Relaxed structures from a DFT study of an adlayer of EtCp on Ni/Si-terminated NiSi(111)

They can include metastable forms and reference structures, such as a clean host or a free molecule. Learned potentials proposed many of the starting structures, and made any amorphous part.

A slab (C28H36Ni56Si64), relaxed in rev-vdW-DF2 with the first 68 atoms held:
184
Lattice="12.7812 0 0 -2.3901 12.0786 0 0 0 27.5" pbc="T T F"
Si 12.391 1.375 6
Si 5.402 4.395 6
Si 11.195 7.415 6
Si 4.207 10.434 6
Ni 7.761 0.351 6.214
Ni 0.773 3.371 6.214
Ni 6.566 6.391 6.214
Ni -0.422 9.41 6.214
Si 2.795 2.331 6.349
Si 8.588 5.351 6.349
Si 1.6 8.37 6.349
Si 7.393 11.39 6.349
Si 8.068 2.721 6.425
Si 1.08 5.741 6.425
Si 6.873 8.76 6.425
Si -0.115 11.78 6.425
Ni 10.09 1.681 6.56
Ni 3.102 4.701 6.56
Ni 8.895 7.721 6.56
Ni 1.907 10.74 6.56
Si 5.46 0.657 6.774
Si 11.253 3.677 6.774
Si 4.265 6.697 6.774
Si 10.058 9.716 6.774
Ni 4.741 2.824 7.511
Ni 10.534 5.844 7.511
Ni 3.546 8.863 7.511
Ni 9.339 11.883 7.511
Ni 1.213 1.257 7.78
Ni 7.007 4.277 7.78
Ni 0.018 7.296 7.78
Ni 5.811 10.316 7.78
Si 7.483 0.404 8.517
Si 0.494 3.424 8.517
Si 6.288 6.443 8.517
Si -0.701 9.463 8.517
Ni 8.646 2.4 8.731
Ni 1.658 5.42 8.731
Ni 7.451 8.439 8.731
Ni 0.463 11.459 8.731
Si 10.668 1.36 8.866
Si 3.16 1.75 8.942
Si 3.68 4.379 8.866
Si 8.953 4.77 8.942
Si 9.473 7.399 8.866
Si 1.965 7.789 8.942
Si 2.485 10.419 8.866
Si 7.758 10.809 8.942
Ni 5.182 0.71 9.077
Ni 10.975 3.73 9.077
Ni 3.987 6.749 9.077
Ni 9.78 9.769 9.077
Si 6.345 2.706 9.291
Si -0.643 5.725 9.291
Si 5.15 8.745 9.291
Si -1.838 11.765 9.291
Ni -0.167 1.853 10.028
Ni 5.627 4.873 10.028
Ni -1.362 7.892 10.028
Ni 4.432 10.912 10.028
Ni 9.087 0.286 10.296
Ni 2.099 3.305 10.296
Ni 7.892 6.325 10.296
Ni 0.903 9.345 10.296
Si 8.368 2.453 11.033
Si 1.38 5.472 11.033
Si 7.173 8.492 11.033
Si 0.185 11.512 11.033
Ni 3.745 1.45 11.267
Ni 9.538 4.47 11.267
Ni 2.55 7.489 11.267
Ni 8.343 10.509 11.267
Si 5.738 0.365 11.42
Si 11.531 3.385 11.419
Si 4.543 6.404 11.42
Si 10.336 9.424 11.419
Si 11.043 0.767 11.452
Si 4.054 3.787 11.452
Si 9.847 6.807 11.451
Si 2.859 9.826 11.452
Ni 6.082 2.718 11.575
Ni -0.906 5.737 11.574
Ni 4.887 8.757 11.575
Ni -2.101 11.777 11.575
Si 1.472 1.712 11.735
Si 7.265 4.732 11.736
Si 0.277 7.751 11.736
Si 6.07 10.771 11.735
Ni 7.64 0.874 12.601
Ni 0.652 3.893 12.601
Ni 6.445 6.913 12.601
Ni -0.543 9.933 12.601
Ni 9.932 2.312 12.811
Ni 2.944 5.331 12.812
Ni 8.737 8.351 12.811
Ni 1.749 11.371 12.812
Ni 11.577 0.34 13.66
Si 3.39 1.345 13.659
Ni 4.589 3.36 13.66
Si 9.183 4.364 13.658
Ni 10.382 6.38 13.66
Si 2.195 7.384 13.659
Ni 3.394 9.4 13.661
Si 7.988 10.404 13.658
Ni 1.079 1.672 13.88
Ni 6.873 4.692 13.881
Ni -0.115 7.712 13.881
Ni 5.678 10.731 13.881
Si 6.771 2.493 14.02
Si 11.822 2.651 14.037
Si -0.216 5.512 14.02
Si 4.834 5.671 14.037
Si 5.576 8.532 14.02
Si 10.627 8.69 14.036
Si -1.412 11.551 14.021
Si 3.639 11.71 14.038
Si 9.331 0.629 14.23
Si 2.342 3.648 14.231
Si 8.136 6.669 14.23
Si 1.148 9.688 14.23
C 7.119 1.641 15.735
C 0.13 4.66 15.735
C 5.924 7.68 15.735
C -1.065 10.697 15.735
C 6.205 0.387 15.832
C 11.997 3.407 15.831
C 5.01 6.426 15.832
C 10.802 9.444 15.83
C 8.562 1.098 15.96
C 1.573 4.114 15.961
C 7.367 7.136 15.96
C 0.378 10.152 15.961
H 5.222 0.603 16.281
H 11.013 3.623 16.279
H 4.027 6.641 16.281
H 9.819 9.659 16.279
H 9.207 1.823 16.483
H 6.869 2.362 16.535
H 2.218 4.838 16.486
H -0.12 5.38 16.535
H 8.012 7.86 16.485
H 5.673 8.4 16.536
H 1.023 10.875 16.487
H -1.315 11.418 16.536
H 3.253 1.866 16.597
C 0.059 2.421 16.589
H 9.056 4.9 16.601
C 5.856 5.44 16.587
H 2.061 7.905 16.593
C -1.135 8.457 16.585
H 7.862 10.942 16.603
C 4.661 11.481 16.589
C 1.352 2.814 16.695
C 7.148 5.835 16.694
C 0.158 8.85 16.692
C 5.953 11.877 16.696
H 12.453 1.469 16.961
H 5.47 4.487 16.959
H 11.26 7.504 16.955
H 4.276 10.529 16.962
C 2.471 2.075 17.356
C 8.268 5.099 17.356
C 1.277 8.11 17.352
C 7.074 11.141 17.359
H 2.108 1.098 17.716
H 7.91 4.117 17.709
H 0.915 7.13 17.706
H 6.716 10.16 17.712
H 10.481 0.814 18.192
H 3.509 3.821 18.175
H 9.288 6.849 18.191
H 2.31 9.855 18.18
C 3.112 2.853 18.514
C 8.898 5.875 18.522
C 1.915 8.884 18.514
C 7.703 11.918 18.524
H 3.947 2.283 18.949
H 2.75 8.314 18.948
H 9.735 5.309 18.958
H 8.541 11.355 18.959
H 9.354 0.025 19.317
H 2.379 3.05 19.309
H 8.159 6.061 19.315
H 1.18 9.075 19.309

A slab (C28H36Ni56Si64), relaxed in rev-vdW-DF2 with the first 68 atoms held:
184
Lattice="12.7812 0 0 -2.3901 12.0786 0 0 0 27.5" pbc="T T F"
Si 12.391 1.375 6
Si 5.402 4.395 6
Si 11.195 7.415 6
Si 4.207 10.434 6
Ni 7.761 0.351 6.214
Ni 0.773 3.371 6.214
Ni 6.566 6.391 6.214
Ni -0.422 9.41 6.214
Si 2.795 2.331 6.349
Si 8.588 5.351 6.349
Si 1.6 8.37 6.349
Si 7.393 11.39 6.349
Si 8.068 2.721 6.425
Si 1.08 5.741 6.425
Si 6.873 8.76 6.425
Si -0.115 11.78 6.425
Ni 10.09 1.681 6.56
Ni 3.102 4.701 6.56
Ni 8.895 7.721 6.56
Ni 1.907 10.74 6.56
Si 5.46 0.657 6.774
Si 11.253 3.677 6.774
Si 4.265 6.697 6.774
Si 10.058 9.716 6.774
Ni 4.741 2.824 7.511
Ni 10.534 5.844 7.511
Ni 3.546 8.863 7.511
Ni 9.339 11.883 7.511
Ni 1.213 1.257 7.78
Ni 7.007 4.277 7.78
Ni 0.018 7.296 7.78
Ni 5.811 10.316 7.78
Si 7.483 0.404 8.517
Si 0.494 3.424 8.517
Si 6.288 6.443 8.517
Si -0.701 9.463 8.517
Ni 8.646 2.4 8.731
Ni 1.658 5.42 8.731
Ni 7.451 8.439 8.731
Ni 0.463 11.459 8.731
Si 10.668 1.36 8.866
Si 3.16 1.75 8.942
Si 3.68 4.379 8.866
Si 8.953 4.77 8.942
Si 9.473 7.399 8.866
Si 1.965 7.789 8.942
Si 2.485 10.419 8.866
Si 7.758 10.809 8.942
Ni 5.182 0.71 9.077
Ni 10.975 3.73 9.077
Ni 3.987 6.749 9.077
Ni 9.78 9.769 9.077
Si 6.345 2.706 9.291
Si -0.643 5.725 9.291
Si 5.15 8.745 9.291
Si -1.838 11.765 9.291
Ni -0.167 1.853 10.028
Ni 5.627 4.873 10.028
Ni -1.362 7.892 10.028
Ni 4.432 10.912 10.028
Ni 9.087 0.286 10.296
Ni 2.099 3.305 10.296
Ni 7.892 6.325 10.296
Ni 0.903 9.345 10.296
Si 8.368 2.453 11.033
Si 1.38 5.472 11.033
Si 7.173 8.492 11.033
Si 0.185 11.512 11.033
Ni 3.745 1.45 11.267
Ni 9.538 4.47 11.267
Ni 2.55 7.49 11.267
Ni 8.343 10.509 11.267
Si 5.737 0.365 11.42
Si 11.531 3.385 11.42
Si 4.542 6.404 11.42
Si 10.336 9.424 11.419
Si 11.042 0.768 11.452
Si 4.054 3.787 11.452
Si 9.847 6.807 11.452
Si 2.859 9.827 11.452
Ni 6.082 2.718 11.575
Ni -0.906 5.738 11.575
Ni 4.887 8.757 11.575
Ni -2.101 11.777 11.575
Si 1.472 1.712 11.735
Si 7.264 4.732 11.736
Si 0.277 7.751 11.735
Si 6.069 10.771 11.736
Ni 7.639 0.874 12.601
Ni 0.651 3.894 12.601
Ni 6.444 6.913 12.601
Ni -0.544 9.933 12.601
Ni 9.931 2.312 12.811
Ni 2.942 5.33 12.812
Ni 8.736 8.351 12.811
Ni 1.747 11.37 12.812
Ni 11.576 0.341 13.66
Si 3.388 1.344 13.659
Ni 4.588 3.36 13.661
Si 9.182 4.365 13.659
Ni 10.381 6.38 13.66
Si 2.193 7.384 13.659
Ni 3.392 9.4 13.661
Si 7.987 10.404 13.658
Ni 1.078 1.673 13.879
Ni 6.872 4.692 13.881
Ni -0.117 7.712 13.879
Ni 5.676 10.732 13.881
Si 6.771 2.493 14.02
Si 11.82 2.651 14.037
Si -0.217 5.513 14.019
Si 4.832 5.67 14.037
Si 5.574 8.533 14.019
Si 10.626 8.69 14.038
Si -1.413 11.552 14.019
Si 3.637 11.71 14.036
Si 9.33 0.63 14.23
Si 2.341 3.648 14.232
Si 8.134 6.67 14.23
Si 1.145 9.687 14.232
C 7.117 1.64 15.735
C 0.127 4.661 15.734
C 5.92 7.681 15.734
C -1.068 10.701 15.734
C 6.202 0.388 15.83
C 11.992 3.41 15.831
C 5.007 6.427 15.831
C 10.797 9.449 15.831
C 8.559 1.094 15.961
C 1.569 4.114 15.962
C 7.363 7.137 15.96
C 0.373 10.155 15.962
H 5.218 0.604 16.278
H 11.007 3.628 16.275
H 4.023 6.642 16.279
H 9.813 9.667 16.276
H 9.205 1.817 16.488
H 6.867 2.361 16.536
H 2.214 4.837 16.487
H -0.122 5.383 16.534
H 8.008 7.862 16.484
H 5.67 8.402 16.534
H 1.019 10.88 16.486
H -1.318 11.423 16.534
H 3.245 1.865 16.607
C 0.051 2.425 16.592
H 9.054 4.905 16.606
C 5.852 5.442 16.588
H 2.054 7.912 16.611
C -1.143 8.465 16.593
H 7.855 10.934 16.6
C 4.655 11.479 16.585
C 1.344 2.815 16.698
C 7.144 5.838 16.695
C 0.15 8.857 16.7
C 5.948 11.871 16.693
H 12.443 1.474 16.965
H 5.466 4.49 16.961
H 11.251 7.514 16.967
H 4.267 10.526 16.956
C 2.461 2.075 17.363
C 8.264 5.103 17.359
C 1.268 8.12 17.366
C 7.066 11.131 17.355
H 2.096 1.099 17.723
H 7.907 4.12 17.711
H 0.905 7.143 17.725
H 6.706 10.149 17.703
H 10.476 0.798 18.198
H 3.498 3.821 18.183
H 9.277 6.855 18.197
H 2.298 9.87 18.187
C 3.099 2.854 18.522
C 8.889 5.88 18.527
C 1.901 8.901 18.526
C 7.693 11.902 18.525
H 3.931 2.284 18.962
H 9.726 5.316 18.965
H 2.734 8.334 18.967
H 8.528 11.334 18.961
H 9.342 0.008 19.316
H 2.362 3.054 19.314
H 8.147 6.064 19.318
H 1.163 9.099 19.317

A slab (C28H36Ni56Si64), relaxed in rev-vdW-DF2 with the first 68 atoms held:
184
Lattice="12.7812 0 0 -2.3901 12.0786 0 0 0 27.5" pbc="T T F"
Si 12.391 1.375 6
Si 5.402 4.395 6
Si 11.195 7.415 6
Si 4.207 10.434 6
Ni 7.761 0.351 6.214
Ni 0.773 3.371 6.214
Ni 6.566 6.391 6.214
Ni -0.422 9.41 6.214
Si 2.795 2.331 6.349
Si 8.588 5.351 6.349
Si 1.6 8.37 6.349
Si 7.393 11.39 6.349
Si 8.068 2.721 6.425
Si 1.08 5.741 6.425
Si 6.873 8.76 6.425
Si -0.115 11.78 6.425
Ni 10.09 1.681 6.56
Ni 3.102 4.701 6.56
Ni 8.895 7.721 6.56
Ni 1.907 10.74 6.56
Si 5.46 0.657 6.774
Si 11.253 3.677 6.774
Si 4.265 6.697 6.774
Si 10.058 9.716 6.774
Ni 4.741 2.824 7.511
Ni 10.534 5.844 7.511
Ni 3.546 8.863 7.511
Ni 9.339 11.883 7.511
Ni 1.213 1.257 7.78
Ni 7.007 4.277 7.78
Ni 0.018 7.296 7.78
Ni 5.811 10.316 7.78
Si 7.483 0.404 8.517
Si 0.494 3.424 8.517
Si 6.288 6.443 8.517
Si -0.701 9.463 8.517
Ni 8.646 2.4 8.731
Ni 1.658 5.42 8.731
Ni 7.451 8.439 8.731
Ni 0.463 11.459 8.731
Si 10.668 1.36 8.866
Si 3.16 1.75 8.942
Si 3.68 4.379 8.866
Si 8.953 4.77 8.942
Si 9.473 7.399 8.866
Si 1.965 7.789 8.942
Si 2.485 10.419 8.866
Si 7.758 10.809 8.942
Ni 5.182 0.71 9.077
Ni 10.975 3.73 9.077
Ni 3.987 6.749 9.077
Ni 9.78 9.769 9.077
Si 6.345 2.706 9.291
Si -0.643 5.725 9.291
Si 5.15 8.745 9.291
Si -1.838 11.765 9.291
Ni -0.167 1.853 10.028
Ni 5.627 4.873 10.028
Ni -1.362 7.892 10.028
Ni 4.432 10.912 10.028
Ni 9.087 0.286 10.296
Ni 2.099 3.305 10.296
Ni 7.892 6.325 10.296
Ni 0.903 9.345 10.296
Si 8.368 2.453 11.033
Si 1.38 5.472 11.033
Si 7.173 8.492 11.033
Si 0.185 11.512 11.033
Ni 3.746 1.449 11.27
Ni 9.538 4.469 11.266
Ni 2.548 7.489 11.266
Ni 8.345 10.509 11.268
Si 5.737 0.36 11.427
Si 11.527 3.381 11.423
Si 4.053 3.788 11.448
Si 4.539 6.404 11.419
Si 10.336 9.423 11.421
Si 11.042 0.767 11.454
Si 9.847 6.807 11.451
Si 2.857 9.828 11.457
Ni 6.08 2.716 11.573
Ni -0.907 5.736 11.574
Ni 4.886 8.759 11.577
Ni -2.101 11.777 11.576
Si 1.472 1.711 11.733
Si 7.265 4.73 11.733
Si 0.275 7.752 11.735
Si 6.072 10.77 11.726
Ni 7.639 0.872 12.595
Ni 0.649 3.892 12.598
Ni 6.443 6.911 12.595
Ni -0.544 9.933 12.602
Ni 9.927 2.304 12.816
Ni 2.938 5.328 12.811
Ni 8.735 8.35 12.811
Ni 1.754 11.374 12.822
Ni 11.569 0.337 13.663
Si 3.383 1.343 13.662
Ni 4.58 3.358 13.653
Si 9.179 4.362 13.657
Ni 10.378 6.378 13.659
Si 2.192 7.383 13.658
Ni 3.39 9.399 13.667
Si 7.979 10.399 13.665
Ni 1.072 1.669 13.875
Ni 6.869 4.694 13.876
Ni -0.118 7.712 13.88
Ni 5.671 10.726 13.863
Si 6.764 2.494 14
Si 11.816 2.647 14.041
Si -0.218 5.513 14.015
Si 4.828 5.663 14.031
Si 5.57 8.53 14.011
Si 10.624 8.688 14.037
Si -1.418 11.55 14.021
Si 3.643 11.698 14.075
Si 9.315 0.616 14.24
Si 2.335 3.642 14.232
Si 8.131 6.669 14.23
Si 1.144 9.689 14.234
C 7.108 1.668 15.721
C 0.123 4.662 15.731
C 5.91 7.673 15.72
C -1.071 10.697 15.736
C 11.984 3.415 15.832
C 5 6.419 15.823
C 10.796 9.444 15.832
C 6.203 0.414 15.861
C 8.549 1.132 15.962
C 1.562 4.11 15.961
C 7.354 7.138 15.957
C 0.371 10.153 15.963
H 5.209 0.649 16.278
H 10.997 3.64 16.268
H 4.016 6.635 16.27
H 9.811 9.661 16.277
H 9.203 1.879 16.444
H 6.859 2.406 16.508
H 2.209 4.834 16.483
H -0.124 5.387 16.529
H 7.992 7.868 16.482
H 5.649 8.399 16.51
H 1.016 10.876 16.489
H -1.321 11.419 16.536
H 3.224 1.855 16.614
C 0.035 2.434 16.606
H 9.05 4.916 16.619
C 5.846 5.44 16.586
H 2.059 7.918 16.605
C -1.143 8.459 16.589
C 1.331 2.817 16.708
C 7.136 5.841 16.696
C 0.15 8.852 16.696
H 7.754 10.878 16.749
C 4.647 11.566 16.703
C 5.935 11.973 16.793
H 12.419 1.49 16.989
H 5.462 4.488 16.961
H 11.252 7.506 16.961
H 4.247 10.651 17.143
C 2.446 2.076 17.373
C 8.257 5.115 17.369
C 1.27 8.114 17.359
C 7.079 11.327 17.509
H 2.077 1.105 17.743
H 7.903 4.134 17.727
H 0.912 7.132 17.709
H 10.075 0.048 17.978
H 6.144 9.447 18.125
H 3.495 3.824 18.174
H 9.262 6.878 18.194
H 2.281 9.865 18.201
C 3.096 2.86 18.522
C 8.874 5.905 18.532
C 1.896 8.888 18.528
C 6.703 10.286 18.561
H 3.93 2.29 18.958
H 9.711 5.348 18.979
H 2.736 8.325 18.961
H 7.604 9.87 19.037
H 2.367 3.067 19.319
H 8.128 6.096 19.317
H 1.156 9.068 19.322
H 6.075 10.731 19.347

A slab (C35H45Ni56Si64), relaxed in rev-vdW-DF2 with the first 68 atoms held:
200
Lattice="12.7812 0 0 -2.3901 12.0786 0 0 0 27.5" pbc="T T F"
Si 12.391 1.375 6
Si 5.402 4.395 6
Si 11.195 7.415 6
Si 4.207 10.434 6
Ni 7.761 0.351 6.214
Ni 0.773 3.371 6.214
Ni 6.566 6.391 6.214
Ni -0.422 9.41 6.214
Si 2.795 2.331 6.349
Si 8.588 5.351 6.349
Si 1.6 8.37 6.349
Si 7.393 11.39 6.349
Si 8.068 2.721 6.425
Si 1.08 5.741 6.425
Si 6.873 8.76 6.425
Si -0.115 11.78 6.425
Ni 10.09 1.681 6.56
Ni 3.102 4.701 6.56
Ni 8.895 7.721 6.56
Ni 1.907 10.74 6.56
Si 5.46 0.657 6.774
Si 11.253 3.677 6.774
Si 4.265 6.697 6.774
Si 10.058 9.716 6.774
Ni 4.741 2.824 7.511
Ni 10.534 5.844 7.511
Ni 3.546 8.863 7.511
Ni 9.339 11.883 7.511
Ni 1.213 1.257 7.78
Ni 7.007 4.277 7.78
Ni 0.018 7.296 7.78
Ni 5.811 10.316 7.78
Si 7.483 0.404 8.517
Si 0.494 3.424 8.517
Si 6.288 6.443 8.517
Si -0.701 9.463 8.517
Ni 8.646 2.4 8.731
Ni 1.658 5.42 8.731
Ni 7.451 8.439 8.731
Ni 0.463 11.459 8.731
Si 10.668 1.36 8.866
Si 3.16 1.75 8.942
Si 3.68 4.379 8.866
Si 8.953 4.77 8.942
Si 9.473 7.399 8.866
Si 1.965 7.789 8.942
Si 2.485 10.419 8.866
Si 7.758 10.809 8.942
Ni 5.182 0.71 9.077
Ni 10.975 3.73 9.077
Ni 3.987 6.749 9.077
Ni 9.78 9.769 9.077
Si 6.345 2.706 9.291
Si -0.643 5.725 9.291
Si 5.15 8.745 9.291
Si -1.838 11.765 9.291
Ni -0.167 1.853 10.028
Ni 5.627 4.873 10.028
Ni -1.362 7.892 10.028
Ni 4.432 10.912 10.028
Ni 9.087 0.286 10.296
Ni 2.099 3.305 10.296
Ni 7.892 6.325 10.296
Ni 0.903 9.345 10.296
Si 8.368 2.453 11.033
Si 1.38 5.472 11.033
Si 7.173 8.492 11.033
Si 0.185 11.512 11.033
Ni 8.339 10.512 11.241
Ni 3.727 1.438 11.251
Ni 9.535 4.475 11.271
Ni 2.551 7.494 11.259
Si 5.755 0.37 11.44
Si 11.043 0.771 11.416
Si 11.532 3.4 11.389
Si 4.041 3.816 11.445
Si 4.562 6.425 11.414
Si 10.325 9.419 11.419
Ni 6.052 2.725 11.546
Si 9.85 6.797 11.466
Si 2.85 9.846 11.477
Ni -0.898 5.744 11.577
Ni 4.883 8.782 11.582
Ni -2.1 11.768 11.556
Si 0.283 7.748 11.73
Si 6.062 10.789 11.736
Si 1.441 1.726 11.808
Si 7.253 4.72 11.754
Ni 0.65 3.915 12.629
Ni 6.458 6.924 12.602
Ni -0.532 9.92 12.573
Ni 7.627 0.909 12.7
Ni 9.921 2.279 12.803
Ni 2.972 5.412 12.82
Ni 8.726 8.343 12.804
Ni 1.766 11.414 12.85
Ni 11.598 0.348 13.579
Si 3.402 1.394 13.618
Si 7.957 10.409 13.608
Ni 4.551 3.457 13.651
Si 9.181 4.353 13.671
Ni 10.405 6.35 13.686
Si 2.219 7.437 13.669
Ni 3.39 9.463 13.685
Si 6.587 2.516 13.864
Si 11.796 2.726 13.916
Ni 6.88 4.703 13.914
Ni -0.111 7.679 13.872
Ni 5.629 10.793 13.872
Si -1.385 11.57 13.948
Ni 1.088 1.721 14.044
Si 5.594 8.598 13.968
Si 10.633 8.67 14.004
Si -0.185 5.481 14.136
Si 4.871 5.751 14.105
Si 2.369 3.748 14.215
Si 1.129 9.682 14.226
Si 3.593 11.77 14.228
Si 9.361 0.576 14.285
Si 8.148 6.672 14.254
C 5.97 7.832 15.695
C -1.111 10.718 15.672
C 12.011 3.288 15.759
C 0.193 4.504 15.821
C 10.727 9.492 15.77
C 5.06 6.59 15.883
C 7.407 7.302 15.946
C 0.307 10.136 15.932
C 1.639 3.908 15.978
C 5.902 0.167 16.125
C 0.084 2.085 16.081
C 1.42 2.417 16.142
H 6.886 0.691 16.183
C 9.562 0.816 16.222
H 10.496 1.402 16.151
H 9.728 9.743 16.153
H 4.624 2.044 16.292
H 11.091 3.403 16.349
H 4.07 6.86 16.282
H 12.458 1.117 16.375
H 8.075 8.07 16.372
H 2.205 1.752 16.508
H 5.738 8.594 16.464
H 0.961 10.84 16.465
H 8.069 10.813 16.514
H -1.345 11.442 16.477
C -1.275 8.522 16.606
C 4.893 1.08 16.725
H -0.042 5.159 16.678
H 1.522 7.355 16.653
C 0.031 8.867 16.697
C 5.89 5.714 16.782
C 7.176 6.129 16.855
C 7.445 11.606 16.922
H 8.286 2.548 16.984
H 3.531 4.143 16.968
H 8.931 4.925 16.956
H 2.526 5.587 16.998
H 11.066 7.608 17.012
H 4.256 10.268 16.973
C 2.494 4.492 17.103
C 3.58 11.114 17.095
C 8.661 1.54 17.164
H 5.494 4.832 17.286
C 1.126 8.103 17.37
C 8.306 5.54 17.638
H 1.966 8.788 17.556
C 4.476 0.559 17.912
H 8.971 6.363 17.962
C 6.8 11.605 18.117
C 2.765 11.37 18.16
C 8.475 0.783 18.291
C 2.017 4.105 18.507
H -0.076 6.652 18.482
H 3.766 1.02 18.604
H 7.194 3.907 18.551
H 2.089 3.019 18.665
H 0.969 4.394 18.677
C 0.701 7.411 18.664
C 7.87 4.721 18.848
H 3.67 8.76 18.819
H 6.813 10.796 18.849
H 1.553 6.908 19.143
H 2.631 4.596 19.277
H 7.071 1.983 19.377
H 8.735 4.271 19.354
H 0.286 8.139 19.377
H 1.575 10.121 19.422
C 2.586 10.57 19.416
C 7.745 1.133 19.551
H 7.333 5.352 19.571
C 3.64 9.487 19.645
H 4.645 9.929 19.724
H 7.103 0.285 19.842
H 2.587 11.267 20.275
H 9.363 2.289 20.457
H 3.438 8.931 20.572
C 8.708 1.442 20.707
H 9.353 0.578 20.923
H 8.156 1.692 21.625

A slab (C35H45Ni56Si64), relaxed in rev-vdW-DF2 with the first 68 atoms held:
200
Lattice="12.7812 0 0 -2.3901 12.0786 0 0 0 27.5" pbc="T T F"
Si 12.391 1.375 6
Si 5.402 4.395 6
Si 11.195 7.415 6
Si 4.207 10.434 6
Ni 7.761 0.351 6.214
Ni 0.773 3.371 6.214
Ni 6.566 6.391 6.214
Ni -0.422 9.41 6.214
Si 2.795 2.331 6.349
Si 8.588 5.351 6.349
Si 1.6 8.37 6.349
Si 7.393 11.39 6.349
Si 8.068 2.721 6.425
Si 1.08 5.741 6.425
Si 6.873 8.76 6.425
Si -0.115 11.78 6.425
Ni 10.09 1.681 6.56
Ni 3.102 4.701 6.56
Ni 8.895 7.721 6.56
Ni 1.907 10.74 6.56
Si 5.46 0.657 6.774
Si 11.253 3.677 6.774
Si 4.265 6.697 6.774
Si 10.058 9.716 6.774
Ni 4.741 2.824 7.511
Ni 10.534 5.844 7.511
Ni 3.546 8.863 7.511
Ni 9.339 11.883 7.511
Ni 1.213 1.257 7.78
Ni 7.007 4.277 7.78
Ni 0.018 7.296 7.78
Ni 5.811 10.316 7.78
Si 7.483 0.404 8.517
Si 0.494 3.424 8.517
Si 6.288 6.443 8.517
Si -0.701 9.463 8.517
Ni 8.646 2.4 8.731
Ni 1.658 5.42 8.731
Ni 7.451 8.439 8.731
Ni 0.463 11.459 8.731
Si 10.668 1.36 8.866
Si 3.16 1.75 8.942
Si 3.68 4.379 8.866
Si 8.953 4.77 8.942
Si 9.473 7.399 8.866
Si 1.965 7.789 8.942
Si 2.485 10.419 8.866
Si 7.758 10.809 8.942
Ni 5.182 0.71 9.077
Ni 10.975 3.73 9.077
Ni 3.987 6.749 9.077
Ni 9.78 9.769 9.077
Si 6.345 2.706 9.291
Si -0.643 5.725 9.291
Si 5.15 8.745 9.291
Si -1.838 11.765 9.291
Ni -0.167 1.853 10.028
Ni 5.627 4.873 10.028
Ni -1.362 7.892 10.028
Ni 4.432 10.912 10.028
Ni 9.087 0.286 10.296
Ni 2.099 3.305 10.296
Ni 7.892 6.325 10.296
Ni 0.903 9.345 10.296
Si 8.368 2.453 11.033
Si 1.38 5.472 11.033
Si 7.173 8.492 11.033
Si 0.185 11.512 11.033
Ni 8.341 10.515 11.247
Ni 3.726 1.436 11.258
Ni 9.533 4.474 11.264
Ni 2.552 7.492 11.251
Si 11.045 0.771 11.413
Si 11.535 3.403 11.386
Si 4.042 3.817 11.436
Si 4.565 6.429 11.41
Si 10.336 9.425 11.418
Si 5.744 0.354 11.456
Ni 6.046 2.711 11.531
Si 9.853 6.797 11.464
Si 2.845 9.843 11.497
Ni -0.895 5.747 11.579
Ni 4.88 8.786 11.589
Ni -2.097 11.768 11.558
Si 0.284 7.75 11.727
Si 6.063 10.788 11.741
Si 1.438 1.728 11.805
Si 7.247 4.716 11.765
Ni 0.654 3.916 12.63
Ni 6.459 6.929 12.61
Ni -0.519 9.92 12.579
Ni 7.628 0.905 12.689
Ni 9.924 2.281 12.793
Ni 2.969 5.406 12.817
Ni 8.732 8.36 12.783
Ni 1.754 11.398 12.887
Ni 11.601 0.347 13.572
Si 3.393 1.388 13.619
Ni 4.559 3.444 13.63
Si 7.94 10.405 13.621
Si 9.206 4.367 13.656
Ni 10.421 6.362 13.689
Si 2.224 7.44 13.651
Ni 3.378 9.468 13.718
Si 6.61 2.534 13.83
Si 11.791 2.737 13.916
Ni 6.913 4.719 13.94
Ni -0.108 7.678 13.87
Ni 5.616 10.787 13.88
Si -1.346 11.585 13.936
Ni 1.082 1.729 14.041
Si 5.562 8.588 14.002
Si 10.641 8.682 13.991
Si -0.167 5.483 14.139
Si 4.88 5.738 14.068
Si 2.379 3.74 14.22
Si 8.173 6.715 14.239
Si 9.36 0.566 14.261
Si 1.103 9.659 14.291
Si 3.59 11.775 14.258
C 5.977 7.785 15.714
C 10.65 9.553 15.732
C -1.14 10.742 15.669
C 12.009 3.301 15.759
C 0.205 4.506 15.82
C 5.13 6.492 15.86
C 7.438 7.321 15.94
C 1.644 3.892 15.985
H 9.634 9.858 16.029
C 0.246 10.114 16.008
C 5.88 0.273 16.138
H 10.547 1.334 16.09
C 0.068 2.091 16.08
C 1.407 2.406 16.145
H 6.841 0.836 16.164
C 9.517 0.945 16.166
H 4.537 2.108 16.181
H 11.089 3.422 16.347
H 4.166 6.691 16.338
H 12.436 1.124 16.372
H 8.455 2.943 16.401
H 2.15 7.334 16.39
H 8.078 8.104 16.378
H 2.183 1.733 16.514
H 5.703 8.513 16.503
H 0.903 10.824 16.532
H -1.386 11.475 16.462
C 4.825 1.178 16.669
H -0.028 5.17 16.672
C 6.033 5.58 16.652
C -1.448 8.602 16.66
C 8.681 1.971 16.838
C 7.288 6.079 16.77
C -0.146 8.909 16.843
H 2.685 5.517 16.936
H 9.34 5.526 16.884
H 2.646 8.923 16.983
H 7.659 10.942 16.952
H 3.494 3.964 17.072
C 2.505 4.453 17.117
H 5.701 4.629 17.076
H 10.842 7.728 17.095
H 4.274 10.448 17.111
C 7.135 11.882 17.125
C 3.57 11.278 17.168
C 2.174 7.977 17.282
C 8.45 5.549 17.546
C 0.76 8.201 17.8
C 4.387 0.7 17.867
H 8.264 4.516 17.865
H 2.808 7.5 18.046
C 8.282 1.506 18.061
H 0.296 7.241 18.085
C 8.812 0.157 18.228
C 2.709 11.548 18.194
H 3.636 1.168 18.51
C 1.913 4.259 18.516
H 8.929 7.465 18.509
H 6.968 3.095 18.624
H 0.945 4.774 18.625
H 1.745 3.194 18.74
H 0.811 8.798 18.728
C 8.76 6.412 18.78
C 7.459 2.224 19.086
H 6.254 11.611 19.107
H 2.592 4.662 19.282
H 9.663 6.048 19.293
H 6.646 1.565 19.425
H 2.998 9.793 19.377
H 7.923 6.379 19.493
C 2.529 10.785 19.472
H 1.45 10.614 19.643
H 9.094 3.356 19.992
C 8.29 2.669 20.298
H 4.19 11.624 20.62
C 3.101 11.499 20.706
H 5.047 0.419 20.832
H 8.763 1.806 20.791
H 7.663 3.183 21.042
H 2.896 10.922 21.619
